Relaxed crystal structures

CsCaCl3 (R-3c), relaxed in r2SCAN+rVV10:
{"group": "R-3c", "cell": {"a": 7.593, "c": 18.564}, "sites": [["Cs", "6a", 0, 0, 0.25], ["Ca", "6b", 0, 0, 0], ["Cl", "18e", 0.5131, 0, 0.25]]}

RbCaCl3 (R-3c), relaxed in r2SCAN+rVV10:
{"group": "R-3c", "cell": {"a": 7.559, "c": 17.984}, "sites": [["Rb", "6a", 0, 0, 0.25], ["Ca", "6b", 0, 0, 0], ["Cl", "18e", 0.5648, 0, 0.25]]}

KSrCl3 (R3c), relaxed in r2SCAN+rVV10:
{"group": "R3c", "cell": {"a": 7.634, "c": 19.297}, "sites": [["K", "6a", 0, 0, 0.28], ["Sr", "6a", 0, 0, -0.0049], ["Cl", "18b", 0.0634, 0.355, 0.0666]]}

LiSrCl3 (P63/m), relaxed in r2SCAN+rVV10:
{"group": "P6_3/m", "cell": {"a": 6.871, "c": 5.251}, "sites": [["Li", "2b", 0, 0, 0], ["Sr", "2c", "1/3", "2/3", 0.25], ["Cl", "6h", 0.3496, 0.095, 0.25]]}

LiSrCl3 (P63/mmc), relaxed in r2SCAN+rVV10:
{"group": "P6_3/mmc", "cell": {"a": 6.716, "c": 5.341}, "sites": [["Li", "2a", 0, 0, 0], ["Sr", "2c", "1/3", "2/3", 0.25], ["Cl", "6h", 0.8255, 0.651, 0.25]]}

FrRaF3 (R-3c), relaxed in r2SCAN+rVV10:
{"group": "R-3c", "cell": {"a": 7.325, "c": 16.959}, "sites": [["Fr", "6a", 0, 0, 0.25], ["Ra", "6b", 0, 0, 0], ["F", "18e", 0.5924, 0, 0.25]]}

RbSrCl3 (R-3), relaxed in r2SCAN+rVV10:
{"group": "R-3", "cell": {"a": 7.647, "c": 20.881}, "sites": [["Rb", "6c", 0, 0, 0.3619], ["Sr", "6c", 0, 0, 0.1561], ["Cl", "18f", 0.3126, 0.0423, 0.2448]]}

CsCaCl3 (P63/mmc), relaxed in r2SCAN+rVV10:
{"group": "P6_3/mmc", "cell": {"a": 7.346, "c": 6.753}, "sites": [["Cs", "2c", "1/3", "2/3", 0.25], ["Ca", "2a", 0, 0, 0], ["Cl", "6h", 0.8336, 0.6672, 0.25]]}

CsCaCl3 (Cmcm), relaxed in r2SCAN+rVV10:
{"group": "Cmcm", "cell": {"a": 4.1, "b": 13.939, "c": 10.594}, "sites": [["Cs", "4c", 0, 0.2533, 0.25], ["Ca", "4a", 0, 0, 0], ["Cl", "4c", 0.5, 0.4556, 0.25], ["Cl", "8f", 0.5, 0.1284, 0.0389]]}

CsCaCl3 (P63/mmc), relaxed in r2SCAN+rVV10:
{"group": "P6_3/mmc", "cell": {"a": 7.521, "c": 12.901}, "sites": [["Cs", "2a", 0, 0, 0], ["Cs", "2c", "1/3", "2/3", 0.25], ["Ca", "4f", "1/3", "2/3", 0.6179], ["Cl", "6g", 0.5, 0, 0], ["Cl", "6h", 0.83, 0.66, 0.25]]}
